Relaxed point defects in Sr2ZnWO6 (P21/c)

Each is one defect in a periodic cell, named by the atoms that it adds and removes. Nearby atoms may have rearranged, and its site needn't be the most stable one. Unless it was free, the lattice is the bulk crystal's, which may come from another functional.

One O vacancy (O47Sr16W8Zn8, charge +2), loosely relaxed in r2SCAN:
79
Lattice="0 -11.2128 0 5.6203 -5.6064 -7.9214 5.6327 -5.6064 7.9232" pbc="T T T"
Sr 5.649 -8.469 -5.965
O 5.416 -11.193 -5.879
O 5.432 -5.505 -5.885
Sr 5.551 -14.02 -5.817
O 6.85 -7.068 -4.163
O 7.096 -15.584 -4.094
O 6.924 -12.611 -4.143
O 7.05 -9.913 -4.128
W 5.637 -11.194 -3.965
W 5.639 -16.815 -3.948
Zn 8.441 -14.02 -3.942
O 4.397 -15.354 -3.76
O 4.222 -12.486 -3.824
O 4.354 -9.778 -3.787
O 4.161 -6.834 -3.765
O 5.901 -16.861 -2.057
Sr 2.861 -11.228 -2.056
O 5.872 -11.218 -2.068
Sr 5.727 -8.382 -2.056
Sr 2.831 -5.373 -2.078
Sr 8.463 -16.721 -1.978
Sr 5.642 -13.935 -1.968
Sr 8.441 -11.163 -1.998
O 8.173 -14.062 -1.889
O 8.242 -8.466 -1.9
O 2.531 -2.778 -1.897
O 2.369 -8.678 -1.811
O 4.008 -6.868 -0.284
O 9.618 -18.129 -0.16
O 4.267 -15.248 -0.215
O 9.919 -15.227 -0.186
O 4.105 -12.583 -0.197
O 9.65 -12.546 -0.218
O 4.098 -9.73 -0.216
O 9.966 -20.822 -0.12
W 2.915 -8.266 -0.061
Zn 5.7 -16.779 0.005
Zn 11.237 -16.798 -0.01
W 2.841 -13.985 0.001
W 8.435 -14.027 0.008
Zn 11.137 -11.295 -0.005
Zn 5.646 -11.227 0.013
W 8.437 -8.409 0.01
O 6.917 -7.245 0.15
O 7.24 -15.502 0.227
O 6.974 -12.809 0.188
O 7.227 -9.902 0.163
O 1.244 -7.437 0.174
O 1.585 -4.233 0.178
O 1.431 -1.43 0.205
O 2.944 -8.592 1.795
O 8.645 -19.584 1.913
O 3.082 -14 1.898
O 8.735 -13.959 1.897
Sr 8.46 -16.885 1.982
Sr 5.653 -14.088 1.977
Sr 8.438 -11.287 1.98
O 5.342 -5.64 2.046
Sr 2.858 -11.306 2.074
O 5.398 -11.181 2.07
Sr 5.696 -8.498 2.055
Sr 2.807 -5.546 2.065
O 7.069 -15.584 3.705
O 6.866 -12.691 3.801
O 7.111 -9.988 3.792
O 6.879 -7.051 3.815
Zn 8.436 -14.025 3.94
Zn 8.438 -19.607 3.964
W 5.638 -16.811 3.954
Zn 2.832 -13.994 3.963
W 5.649 -11.221 3.972
O 4.367 -15.388 4.105
O 4.157 -12.423 4.133
O 4.422 -9.749 4.144
O 4.193 -6.872 4.135
O 5.903 -16.768 5.881
Sr 5.522 -13.92 5.914
O 5.907 -11.253 5.877
Sr 5.604 -8.33 5.934

One O vacancy (O47Sr16W8Zn8, charge +1, atomic moments summing to 0.5 μB), loosely relaxed in r2SCAN:
79
Lattice="0 -11.2128 0 5.6203 -5.6064 -7.9214 5.6327 -5.6064 7.9232" pbc="T T T"
Sr 5.644 -8.489 -5.967
Sr 5.593 -14.061 -5.865
O 5.377 -11.187 -5.874
O 5.359 -5.535 -5.855
O 6.893 -12.646 -4.171
O 7.077 -9.948 -4.156
O 6.833 -7.08 -4.178
O 7.095 -15.599 -4.112
Zn 2.81 -14.002 -3.958
W 5.64 -11.2 -3.965
W 5.628 -16.822 -3.946
O 4.204 -12.467 -3.791
O 4.381 -9.766 -3.769
O 4.404 -15.351 -3.734
O 4.144 -6.834 -3.735
O 5.911 -11.235 -2.071
O 5.906 -16.883 -2.049
Sr 8.46 -16.707 -1.976
Sr 5.638 -13.918 -1.97
Sr 2.84 -11.184 -2.033
Sr 8.47 -11.14 -1.983
Sr 5.678 -8.358 -2.027
Sr 2.827 -5.411 -2.039
O 8.173 -14.032 -1.892
O 2.419 -8.609 -1.856
O 8.187 -8.453 -1.9
O 2.527 -2.795 -1.895
O 9.91 -20.841 -0.174
O 9.618 -18.133 -0.182
O 4.287 -15.231 -0.221
O 9.922 -15.228 -0.197
O 4.064 -12.546 -0.202
O 9.679 -12.54 -0.197
O 4.185 -9.687 -0.233
O 3.953 -6.878 -0.227
Zn 5.669 -16.785 -0.001
W 2.836 -13.993 0.005
W 8.454 -14.007 0.006
Zn 5.639 -11.217 0.01
Zn 11.24 -11.21 0.015
W 2.859 -8.353 -0.037
W 8.428 -8.405 0.007
Zn 0.006 -5.598 -0.006
O 7.242 -15.49 0.209
O 6.982 -12.795 0.202
O 7.204 -9.883 0.195
O 1.262 -7.345 0.196
O 6.919 -7.227 0.182
O 1.604 -4.265 0.195
O 1.378 -1.523 0.219
O 3.025 -8.542 1.845
O 8.687 -19.588 1.907
O 3.109 -13.99 1.899
O 8.735 -13.969 1.901
Sr 8.45 -16.892 1.976
Sr 5.661 -14.096 1.973
Sr 2.824 -11.29 2.025
Sr 8.431 -11.288 1.977
Sr 5.675 -8.504 2.038
Sr 2.799 -5.622 2.026
O 5.337 -5.601 2.044
O 5.363 -11.176 2.074
O 7.088 -15.594 3.714
O 6.845 -12.694 3.779
O 7.114 -9.997 3.78
O 6.87 -7.06 3.777
W 5.637 -16.808 3.949
Zn 2.826 -13.997 3.962
Zn 8.439 -14.015 3.954
W 5.638 -11.217 3.973
Zn 2.823 -8.411 3.97
O 4.398 -15.361 4.141
O 4.175 -6.848 4.119
O 4.145 -12.412 4.154
O 4.428 -9.737 4.175
O 5.901 -16.828 5.86
Sr 5.562 -13.917 5.944
O 5.916 -11.26 5.874
Sr 5.613 -8.304 5.948

One O vacancy (O47Sr16W8Zn8, charge -2), loosely relaxed in r2SCAN:
79
Lattice="0 -11.2128 0 5.6203 -5.6064 -7.9214 5.6327 -5.6064 7.9232" pbc="T T T"
Sr 5.625 -8.449 -5.978
Sr 5.602 -14.048 -5.896
O 5.378 -5.534 -5.857
O 5.272 -11.112 -5.848
O 6.86 -12.681 -4.259
O 7.131 -10.002 -4.231
O 6.816 -7.099 -4.188
O 7.117 -15.629 -4.074
W 5.664 -11.184 -3.97
W 5.615 -5.6 -3.965
Zn 8.428 -14.015 -3.943
O 4.197 -12.449 -3.771
O 4.109 -6.825 -3.768
O 4.398 -15.347 -3.716
O 4.445 -9.727 -3.673
O 6.004 -11.316 -2.095
O 5.885 -16.892 -2.044
Sr 8.411 -16.7 -1.971
Sr 5.6 -13.939 -1.967
Sr 2.943 -11.119 -2.015
Sr 8.539 -11.088 -1.95
O 8.109 -14.049 -1.899
O 2.415 -8.555 -1.884
O 8.136 -8.462 -1.91
Sr 5.583 -8.273 -1.898
Sr 2.852 -5.562 -1.908
O 2.488 -2.844 -1.899
O 4.062 -12.572 -0.26
O 4.416 -9.639 -0.26
O 9.942 -20.822 -0.235
O 9.588 -18.104 -0.24
O 4.244 -15.26 -0.219
O 9.887 -15.247 -0.232
O 9.603 -12.576 -0.201
O 3.977 -6.967 -0.147
Zn 11.243 -16.817 0.012
W 2.809 -13.992 0.004
W 8.425 -14.011 0.005
Zn 5.625 -11.193 -0.015
Zn 0.622 -10.652 0.003
W 2.678 -8.569 -0.002
W 8.451 -8.426 0.005
Zn 5.578 -5.659 0.007
O 7.191 -15.517 0.208
O 6.933 -12.816 0.237
O 7.274 -9.924 0.226
O 6.941 -7.229 0.235
O 1.389 -1.519 0.222
O 1.217 -7.154 0.258
O 1.548 -4.21 0.255
O 8.75 -19.591 1.905
Sr 8.404 -16.947 1.938
O 3.144 -13.951 1.9
O 8.723 -14.011 1.91
O 2.941 -8.651 1.877
Sr 5.529 -8.503 1.867
Sr 2.767 -5.792 1.867
Sr 5.656 -14.147 1.972
Sr 8.496 -11.317 1.951
Sr 2.832 -11.329 2.057
O 5.33 -11.189 2.074
O 5.3 -5.564 2.066
O 7.142 -15.654 3.693
O 7.144 -10.04 3.71
O 6.805 -7.128 3.71
O 6.799 -12.728 3.771
W 5.647 -16.821 3.963
Zn 2.832 -14.011 3.965
Zn 8.424 -14.028 3.978
W 5.655 -11.182 3.96
Zn 8.418 -8.412 3.966
O 4.128 -6.812 4.144
O 4.468 -15.317 4.209
O 4.124 -12.373 4.196
O 4.462 -9.691 4.179
O 5.958 -16.882 5.843
O 5.951 -11.223 5.855
Sr 5.558 -13.81 5.97
Sr 5.602 -8.237 6.005

One O vacancy (O47Sr16W8Zn8, charge -1, atomic moments summing to 0.9 μB), loosely relaxed in r2SCAN:
79
Lattice="0 -11.2128 0 5.6203 -5.6064 -7.9214 5.6327 -5.6064 7.9232" pbc="T T T"
Sr 5.62 -8.457 -5.981
Sr 5.606 -14.027 -5.884
O 5.309 -11.154 -5.859
O 5.365 -5.518 -5.851
O 6.878 -12.668 -4.214
O 7.119 -9.99 -4.217
O 6.812 -7.1 -4.178
O 7.108 -15.631 -4.091
W 5.662 -11.19 -3.972
W 5.619 -5.607 -3.968
Zn 8.435 -14.025 -3.939
O 4.198 -12.456 -3.781
O 4.117 -6.825 -3.78
O 4.408 -15.344 -3.725
O 4.428 -9.742 -3.722
O 5.873 -16.897 -2.052
O 5.967 -11.273 -2.089
Sr 8.416 -16.711 -1.967
Sr 5.605 -13.926 -1.958
Sr 2.908 -11.133 -2.04
Sr 8.521 -11.11 -1.96
Sr 2.853 -5.51 -1.953
O 8.112 -14.075 -1.9
O 2.434 -8.561 -1.895
O 8.131 -8.458 -1.904
Sr 5.582 -8.3 -1.928
O 2.5 -2.833 -1.894
O 9.916 -20.819 -0.222
O 9.602 -18.122 -0.219
O 4.25 -15.247 -0.208
O 9.886 -15.249 -0.217
O 4.051 -12.554 -0.246
O 9.592 -12.576 -0.207
O 4.351 -9.657 -0.241
O 3.962 -6.945 -0.173
W 2.81 -13.983 0.012
W 8.423 -14.015 -0.001
Zn 5.629 -11.204 -0.005
Zn 0.601 -10.704 0.019
W 2.726 -8.509 -0.011
W 8.444 -8.423 0.001
Zn 5.595 -5.635 0.004
O 7.19 -15.52 0.208
O 6.923 -12.833 0.218
O 7.257 -9.919 0.213
O 1.234 -7.203 0.226
O 6.941 -7.226 0.213
O 1.549 -4.213 0.244
O 1.372 -1.521 0.222
O 8.725 -19.59 1.899
Sr 8.415 -16.923 1.942
O 3.134 -13.952 1.903
O 8.709 -14.01 1.904
Sr 8.483 -11.316 1.942
O 2.965 -8.61 1.878
Sr 5.585 -8.512 1.928
Sr 2.781 -5.74 1.907
Sr 5.654 -14.143 1.977
Sr 2.853 -11.315 2.058
O 5.348 -11.178 2.077
O 5.308 -5.585 2.065
O 7.121 -15.641 3.702
O 7.147 -10.034 3.731
O 6.831 -7.105 3.734
O 6.808 -12.721 3.764
W 5.638 -16.822 3.962
Zn 2.823 -14.009 3.966
Zn 8.424 -14.023 3.96
W 5.655 -11.195 3.969
Zn 8.427 -8.413 3.967
O 4.439 -15.337 4.189
O 4.133 -12.385 4.186
O 4.459 -9.71 4.188
O 4.148 -6.835 4.151
O 5.936 -16.867 5.847
O 5.949 -11.234 5.861
Sr 5.578 -13.844 5.953
Sr 5.6 -8.242 6.014
Zn 5.631 -11.207 7.92

One O vacancy (O119Sr40W20Zn20), loosely relaxed in r2SCAN:
199
Lattice="5.6203 -11.2128 -7.9214 5.6327 -11.2128 7.9232 -11.2468 -5.6064 7.9205" pbc="T T T"
O 5.372 -11.139 -5.852
O 7.088 -15.601 -4.173
O 1.188 -12.717 -4.166
Zn 2.806 -14.022 -3.966
Zn 2.785 -8.416 -3.948
O 4.145 -12.431 -3.773
O 4.399 -15.346 -3.736
O 4.402 -9.734 -3.733
O 5.906 -16.85 -2.064
O 0.288 -11.273 -2.052
Sr 2.824 -16.734 -1.985
Sr -0.003 -13.953 -1.989
Sr 5.594 -13.917 -1.976
Sr 2.83 -11.12 -1.995
Sr -0.028 -8.314 -1.974
O 2.506 -14.056 -1.895
O 2.499 -8.451 -1.892
O 9.895 -20.837 -0.195
O 4.022 -18.154 -0.217
O -1.472 -15.319 -0.227
O 4.251 -15.249 -0.208
O -1.646 -12.57 -0.21
O 3.993 -12.544 -0.206
O -1.352 -9.653 -0.22
O 4.269 -9.632 -0.205
O -1.609 -6.961 -0.208
W 8.438 -19.628 0.007
Zn -0.006 -16.844 0.004
Zn 5.618 -16.82 0.008
Zn -5.08 -16.325 0.04
W -2.846 -14.024 -0.022
W 2.793 -14.022 0.007
Zn 0.012 -11.21 0.003
Zn 5.613 -11.219 0.008
W -2.822 -8.428 0.005
W 2.804 -8.409 0.006
Zn -0.008 -5.595 0.003
O 7.215 -21.106 0.222
O 1.348 -18.413 0.22
O 6.95 -18.409 0.209
O 1.55 -15.486 0.214
O 7.211 -15.493 0.223
O -4.356 -12.902 0.222
O 1.309 -12.816 0.224
O 1.594 -9.885 0.23
O 1.338 -7.183 0.22
O 1.571 -4.245 0.225
Sr 8.48 -22.523 1.945
O -2.51 -19.587 1.905
O 3.116 -19.599 1.901
O 8.701 -19.584 1.912
O -2.622 -14.129 1.865
O 3.094 -14 1.902
O -2.525 -8.403 1.899
O 3.102 -8.368 1.9
O -2.545 -2.8 1.905
Sr -0.002 -2.844 1.946
Sr 0.017 -19.729 1.971
Sr 5.651 -19.727 1.982
Sr 2.792 -16.921 1.975
Sr 8.407 -16.922 1.984
Sr 0.005 -14.126 2.007
Sr 5.633 -14.104 2.002
Sr -2.834 -11.293 2.015
Sr 2.801 -11.318 1.992
Sr 0.009 -8.505 1.98
Sr -2.831 -5.694 1.968
Sr 2.785 -5.69 1.975
O 5.307 -22.413 2.08
Sr -2.784 -16.927 2.06
O -0.288 -16.785 2.068
O 5.319 -16.775 2.077
Sr -5.673 -14.046 2.077
O -5.92 -11.197 2.071
O -0.313 -11.19 2.056
O 5.32 -11.196 2.067
O -0.302 -5.567 2.063
O 1.21 -18.307 3.739
O 1.21 -12.699 3.727
O 1.459 -9.997 3.73
O -4.401 -7.086 3.741
O 1.207 -7.081 3.745
O 1.467 -21.21 3.754
O 7.095 -21.236 3.752
O -4.414 -18.296 3.752
O 6.828 -18.302 3.751
O -4.151 -15.598 3.803
O 1.473 -15.611 3.75
O 7.105 -15.614 3.752
O -4.39 -12.672 3.756
O -4.168 -9.984 3.751
O -4.164 -4.397 3.753
W -0.007 -22.426 3.967
W 5.629 -22.447 3.965
Zn -2.82 -19.629 3.968
Zn 2.819 -19.623 3.963
W -5.624 -16.815 3.957
W 0.011 -16.831 3.973
W 5.621 -16.812 3.977
Zn -2.818 -14.028 3.983
Zn 2.817 -14.019 3.978
W -5.63 -11.209 3.979
W 0.009 -11.221 3.959
Zn -2.806 -8.412 3.969
Zn 2.8 -8.409 3.959
W -5.62 -5.624 3.953
W -0.005 -5.598 3.955
O -1.473 -12.456 4.135
O 4.145 -23.668 4.216
O -1.213 -20.951 4.19
O 4.411 -20.967 4.193
O -1.475 -18.038 4.176
O 4.146 -18.033 4.182
O -1.21 -15.35 4.174
O 4.427 -15.332 4.205
O -7.082 -12.45 4.177
O 4.157 -12.431 4.188
O -1.22 -9.757 4.185
O -6.847 -9.75 4.187
O 4.405 -9.734 4.169
O -7.076 -6.864 4.159
O -1.47 -6.831 4.171
O 0.298 -11.271 5.848
Sr -0.07 -25.104 5.927
O 0.299 -22.468 5.869
Sr -2.816 -22.333 5.944
Sr 2.833 -22.29 5.911
O -5.354 -16.871 5.875
O 0.298 -16.871 5.86
O 5.922 -16.873 5.869
Sr -2.816 -16.729 5.947
O -5.326 -11.25 5.866
Sr -8.433 -11.112 5.95
Sr -2.789 -11.132 5.933
Sr -0.011 -8.309 5.949
Sr -8.387 -5.564 5.87
O -5.338 -5.649 5.858
O 2.436 -25.352 6.044
O -3.116 -19.664 6.031
O 2.509 -19.673 6.03
Sr -0.024 -19.532 5.955
Sr 2.835 -16.715 5.959
O 2.49 -14.073 6.022
O -3.111 -14.044 6.034
Sr -5.643 -13.934 5.962
Sr -0.019 -13.931 5.961
Sr 5.599 -13.851 6.012
Sr 2.874 -11.122 5.983
O -3.107 -8.454 6.029
O -8.739 -8.432 6.03
O 2.523 -8.449 6.027
Sr -5.639 -8.328 5.96
O -1.618 -23.74 7.717
O -1.346 -20.843 7.716
O -1.607 -18.15 7.709
O 4.261 -15.265 7.707
O -1.36 -15.248 7.71
O 3.989 -12.586 7.722
O -7.224 -12.548 7.699
O -1.604 -12.542 7.704
O -6.981 -9.647 7.712
O -1.338 -9.641 7.706
O -7.189 -6.955 7.699
Zn -0.01 -22.434 7.927
W -2.82 -19.629 7.928
Zn -0.002 -16.826 7.925
W -2.814 -14.017 7.93
W 2.807 -14.015 7.922
Zn -5.63 -11.218 7.929
Zn 0.005 -11.225 7.93
W -8.437 -8.39 7.929
W -2.803 -8.421 7.925
O 1.614 -21.147 8.143
O -4.287 -18.408 8.145
O 1.331 -18.443 8.142
O -4.034 -15.488 8.146
O 1.574 -15.52 8.14
O -4.287 -12.8 8.147
O 1.314 -12.817 8.141
O -4.023 -9.892 8.144
O -9.864 -7.132 8.141
O -2.521 -19.598 9.824
O -2.507 -13.976 9.823
Sr 0.008 -19.728 9.908
Sr -2.832 -16.923 9.9
Sr -5.614 -14.121 9.903
Sr 0.027 -14.129 9.89
Sr -2.833 -11.318 9.913
O -0.299 -16.796 9.989
O -5.92 -11.182 9.995
O -4.154 -15.596 11.637
O -4.399 -18.286 11.682
O -4.412 -12.693 11.68
Zn -2.821 -19.634 11.89
W -5.618 -16.81 11.895
Zn -2.816 -14.029 11.876
O -1.22 -15.368 12.108
O -7.1 -12.426 12.102
O -5.321 -16.829 13.781

One O vacancy (O47Sr16W8Zn8, charge +2), relaxed in HSE06:
79
Lattice="0 -11.2128 0 5.6203 -5.6064 -7.9214 5.6327 -5.6064 7.9232" pbc="T T T"
Sr 5.65 -8.475 -5.967
O 5.407 -11.185 -5.871
O 5.428 -5.505 -5.875
Sr 5.547 -14.023 -5.815
O 6.914 -12.612 -4.153
O 6.84 -7.068 -4.165
O 7.093 -15.593 -4.1
O 7.048 -9.92 -4.133
Zn 2.808 -14.001 -3.96
W 5.638 -11.194 -3.966
W 5.639 -16.814 -3.948
Zn 8.44 -14.018 -3.942
O 4.406 -15.356 -3.758
O 4.223 -12.476 -3.82
O 4.366 -9.778 -3.778
O 4.167 -6.824 -3.758
O 5.907 -16.861 -2.065
Sr 2.86 -11.228 -2.064
O 5.88 -11.222 -2.076
Sr 5.737 -8.378 -2.062
Sr 2.83 -5.36 -2.081
Sr 8.463 -16.712 -1.98
Sr 5.638 -13.927 -1.97
Sr 8.439 -11.155 -1.999
O 8.163 -14.064 -1.881
O 8.238 -8.469 -1.893
O 2.522 -2.782 -1.89
O 2.36 -8.693 -1.8
O 3.992 -6.87 -0.288
O 9.601 -18.125 -0.169
O 4.264 -15.236 -0.216
O 9.917 -15.219 -0.192
O 4.093 -12.581 -0.202
O 9.632 -12.548 -0.227
O 4.099 -9.718 -0.221
O 9.966 -20.807 -0.123
W 2.911 -8.266 -0.067
Zn 5.701 -16.778 0.007
Zn 11.238 -16.8 -0.008
W 2.839 -13.981 -0.001
W 8.435 -14.029 0.009
Zn 11.123 -11.298 -0.008
Zn 5.648 -11.226 0.011
W 8.439 -8.41 0.009
O 7.253 -15.504 0.233
O 6.976 -12.821 0.195
O 7.243 -9.904 0.171
O 1.247 -7.451 0.181
O 6.918 -7.259 0.154
O 1.594 -4.228 0.186
O 1.433 -1.429 0.208
O 2.939 -8.6 1.781
O 8.652 -19.584 1.904
O 3.088 -13.992 1.891
O 8.743 -13.957 1.889
Sr 8.464 -16.892 1.983
Sr 5.655 -14.093 1.978
Sr 8.441 -11.294 1.98
Sr 2.862 -11.322 2.087
O 5.392 -11.18 2.078
Sr 5.707 -8.501 2.058
O 5.335 -5.641 2.054
Sr 2.808 -5.537 2.076
O 7.066 -15.593 3.693
O 6.855 -12.689 3.795
O 7.11 -9.996 3.785
O 6.872 -7.05 3.807
Zn 8.438 -14.024 3.941
W 5.638 -16.812 3.955
Zn 2.832 -13.996 3.964
W 5.65 -11.22 3.973
O 4.379 -15.388 4.11
O 4.162 -12.417 4.144
O 4.432 -9.749 4.146
O 4.195 -6.864 4.143
O 5.908 -16.775 5.87
Sr 5.526 -13.921 5.92
O 5.913 -11.253 5.868
Sr 5.602 -8.323 5.934

One O vacancy (O47Sr16W8Zn8, charge +1, atomic moments summing to 0.5 μB), relaxed in HSE06:
79
Lattice="0 -11.2128 0 5.6203 -5.6064 -7.9214 5.6327 -5.6064 7.9232" pbc="T T T"
Sr 5.648 -8.495 -5.967
Sr 5.585 -14.065 -5.865
O 5.367 -11.18 -5.864
O 5.359 -5.532 -5.848
O 6.879 -12.648 -4.179
O 7.075 -9.961 -4.16
O 6.822 -7.081 -4.18
O 7.091 -15.608 -4.119
Zn 2.81 -14.006 -3.959
W 5.639 -11.202 -3.965
W 5.628 -16.822 -3.946
O 4.201 -12.456 -3.788
O 4.395 -9.764 -3.758
O 4.415 -15.353 -3.73
O 4.149 -6.824 -3.729
O 5.915 -16.883 -2.057
O 5.916 -11.239 -2.078
Sr 8.46 -16.699 -1.978
Sr 5.635 -13.912 -1.971
Sr 2.84 -11.184 -2.041
Sr 8.467 -11.133 -1.986
Sr 5.683 -8.352 -2.026
Sr 2.826 -5.4 -2.043
O 8.166 -14.032 -1.884
O 8.181 -8.455 -1.891
O 2.516 -2.798 -1.888
O 2.414 -8.613 -1.843
O 9.913 -20.827 -0.178
O 9.6 -18.131 -0.19
O 4.286 -15.219 -0.226
O 9.921 -15.216 -0.203
O 4.048 -12.545 -0.208
O 9.662 -12.538 -0.205
O 4.175 -9.675 -0.235
O 3.945 -6.869 -0.232
Zn 5.674 -16.781 0.001
W 2.834 -13.995 0.004
W 8.454 -14.007 0.007
Zn 5.637 -11.218 0.008
Zn 11.235 -11.215 0.009
W 8.428 -8.406 0.007
W 2.867 -8.336 -0.041
Zn 0.004 -5.602 -0.004
O 7.259 -15.488 0.215
O 6.983 -12.805 0.21
O 7.219 -9.887 0.2
O 1.265 -7.358 0.203
O 6.922 -7.237 0.19
O 1.616 -4.267 0.201
O 1.382 -1.528 0.223
O 3.026 -8.539 1.832
O 8.693 -19.588 1.898
O 3.115 -13.991 1.89
O 8.744 -13.967 1.893
Sr 8.45 -16.899 1.976
Sr 5.661 -14.104 1.973
Sr 2.827 -11.307 2.036
Sr 8.434 -11.295 1.98
Sr 5.677 -8.508 2.037
Sr 2.801 -5.622 2.032
O 5.355 -11.172 2.081
O 5.331 -5.597 2.052
O 7.088 -15.606 3.706
O 6.834 -12.694 3.773
O 7.109 -10.007 3.772
O 6.858 -7.061 3.77
W 5.637 -16.809 3.949
Zn 2.825 -14.002 3.962
Zn 8.44 -14.016 3.956
W 5.637 -11.217 3.973
Zn 2.822 -8.411 3.968
O 4.411 -15.361 4.148
O 4.177 -6.839 4.128
O 4.15 -12.408 4.163
O 4.439 -9.737 4.178
O 5.91 -16.829 5.851
Sr 5.562 -13.914 5.946
O 5.921 -11.264 5.865
Sr 5.613 -8.299 5.948

One O vacancy (O47Sr16W8Zn8), loosely relaxed in HSE06:
79
Lattice="0 -11.2128 0 5.6203 -5.6064 -7.9214 5.6327 -5.6064 7.9232" pbc="T T T"
Sr 5.622 -8.461 -5.987
O 5.344 -11.179 -5.858
Sr 5.587 -14.039 -5.845
O 5.344 -5.543 -5.834
O 6.877 -12.653 -4.185
O 7.091 -9.973 -4.188
O 6.812 -7.095 -4.18
O 7.099 -15.626 -4.116
W 5.652 -11.192 -3.967
W 5.623 -5.613 -3.966
Zn 8.445 -14.025 -3.945
O 4.211 -12.458 -3.782
O 4.132 -6.823 -3.752
O 4.423 -15.345 -3.722
O 4.409 -9.759 -3.741
O 5.887 -16.903 -2.058
Sr 2.861 -11.17 -2.065
O 5.935 -11.239 -2.081
Sr 8.428 -16.704 -1.967
Sr 5.619 -13.923 -1.955
Sr 8.512 -11.118 -1.956
Sr 5.641 -8.323 -1.997
Sr 2.848 -5.436 -2.02
O 8.122 -14.071 -1.894
O 2.424 -8.566 -1.873
O 8.146 -8.449 -1.897
O 2.506 -2.819 -1.889
O 9.872 -20.834 -0.204
O 9.597 -18.134 -0.203
O 4.263 -15.245 -0.224
O 9.9 -15.24 -0.215
O 4.042 -12.556 -0.228
O 9.601 -12.577 -0.214
O 4.155 -9.7 -0.244
O 3.911 -6.939 -0.212
Zn 5.641 -16.807 -0.003
W 2.819 -13.995 0.007
W 8.441 -14.01 -0.003
Zn 5.632 -11.228 0.007
Zn 0.536 -10.749 0.043
W 2.787 -8.422 -0.025
W 8.429 -8.416 0.002
O 7.221 -15.515 0.213
O 6.942 -12.832 0.212
O 7.201 -9.887 0.211
O 1.261 -7.313 0.222
O 6.913 -7.241 0.198
O 1.596 -4.262 0.221
O 1.376 -1.561 0.226
O 8.701 -19.583 1.895
O 3.134 -13.983 1.89
O 8.721 -13.999 1.894
Sr 8.469 -11.306 1.931
O 3.028 -8.551 1.851
Sr 8.434 -16.9 1.951
Sr 5.668 -14.136 1.964
Sr 5.663 -8.51 2.024
Sr 2.794 -5.669 1.993
Sr 2.854 -11.312 2.055
O 5.341 -11.162 2.083
O 5.311 -5.607 2.06
O 7.098 -15.624 3.7
O 7.137 -10.033 3.75
O 6.808 -12.711 3.754
O 6.849 -7.076 3.757
Zn 8.431 -14.015 3.947
W 5.636 -16.815 3.958
Zn 2.824 -14.003 3.961
W 5.65 -11.207 3.974
Zn 8.438 -8.408 3.967
O 4.163 -6.831 4.142
O 4.427 -15.348 4.159
O 4.141 -12.387 4.175
O 4.466 -9.72 4.2
O 5.916 -16.848 5.835
Sr 5.563 -13.886 5.941
O 5.95 -11.272 5.861
Sr 5.602 -8.234 6.012
Zn 5.631 -11.204 7.917

One O vacancy (O47Sr16W8Zn8, charge -1, atomic moments summing to 0.9 μB), relaxed in HSE06:
79
Lattice="0 -11.2128 0 5.6203 -5.6064 -7.9214 5.6327 -5.6064 7.9232" pbc="T T T"
Sr 5.625 -8.464 -5.981
Sr 5.6 -14.029 -5.884
O 5.3 -11.152 -5.85
O 5.359 -5.515 -5.84
O 6.862 -12.672 -4.227
O 7.118 -10.003 -4.222
O 6.8 -7.098 -4.185
O 7.106 -15.639 -4.093
W 5.664 -11.19 -3.972
W 5.618 -5.606 -3.966
Zn 8.434 -14.021 -3.945
O 4.2 -12.444 -3.775
O 4.119 -6.814 -3.769
O 4.42 -15.344 -3.715
O 4.442 -9.742 -3.708
O 5.879 -16.899 -2.057
O 5.974 -11.278 -2.097
Sr 8.413 -16.705 -1.966
Sr 5.603 -13.92 -1.958
Sr 2.912 -11.134 -2.048
Sr 8.521 -11.102 -1.963
O 8.106 -14.073 -1.895
O 2.43 -8.563 -1.88
O 8.121 -8.463 -1.894
Sr 5.58 -8.29 -1.923
Sr 2.853 -5.5 -1.949
O 2.49 -2.832 -1.887
O 4.035 -12.551 -0.253
O 9.919 -20.806 -0.232
O 9.589 -18.124 -0.227
O 4.248 -15.237 -0.214
O 9.885 -15.24 -0.223
O 9.577 -12.575 -0.213
O 4.336 -9.653 -0.247
O 3.957 -6.932 -0.174
W 2.81 -13.983 0.009
W 8.422 -14.015 -0.002
Zn 5.623 -11.202 -0.006
Zn 0.593 -10.714 0.016
W 2.734 -8.495 -0.014
W 8.444 -8.427 0
Zn 0 -5.606 0.001
Zn 5.598 -5.633 0.006
O 7.206 -15.521 0.213
O 6.924 -12.841 0.226
O 7.269 -9.921 0.223
O 1.239 -7.214 0.231
O 6.942 -7.241 0.221
O 1.567 -4.218 0.248
O 1.377 -1.533 0.231
O 8.736 -19.588 1.888
Sr 8.415 -16.93 1.943
O 8.719 -14.008 1.897
O 3.144 -13.949 1.893
Sr 8.484 -11.32 1.948
O 2.967 -8.607 1.863
Sr 5.581 -8.518 1.923
Sr 2.778 -5.745 1.904
Sr 5.658 -14.148 1.975
Sr 2.851 -11.324 2.068
O 5.336 -11.178 2.085
O 5.3 -5.578 2.073
O 7.123 -15.652 3.699
O 7.143 -10.043 3.726
O 6.818 -7.107 3.723
O 6.794 -12.723 3.767
W 5.64 -16.824 3.961
Zn 2.822 -14.013 3.966
Zn 8.427 -14.024 3.962
W 5.656 -11.192 3.968
Zn 8.429 -8.413 3.964
O 4.456 -15.336 4.198
O 4.135 -12.376 4.193
O 4.468 -9.709 4.184
O 4.15 -6.822 4.154
O 5.949 -16.874 5.836
O 5.955 -11.236 5.853
Sr 5.573 -13.836 5.953
Sr 5.601 -8.24 6.011
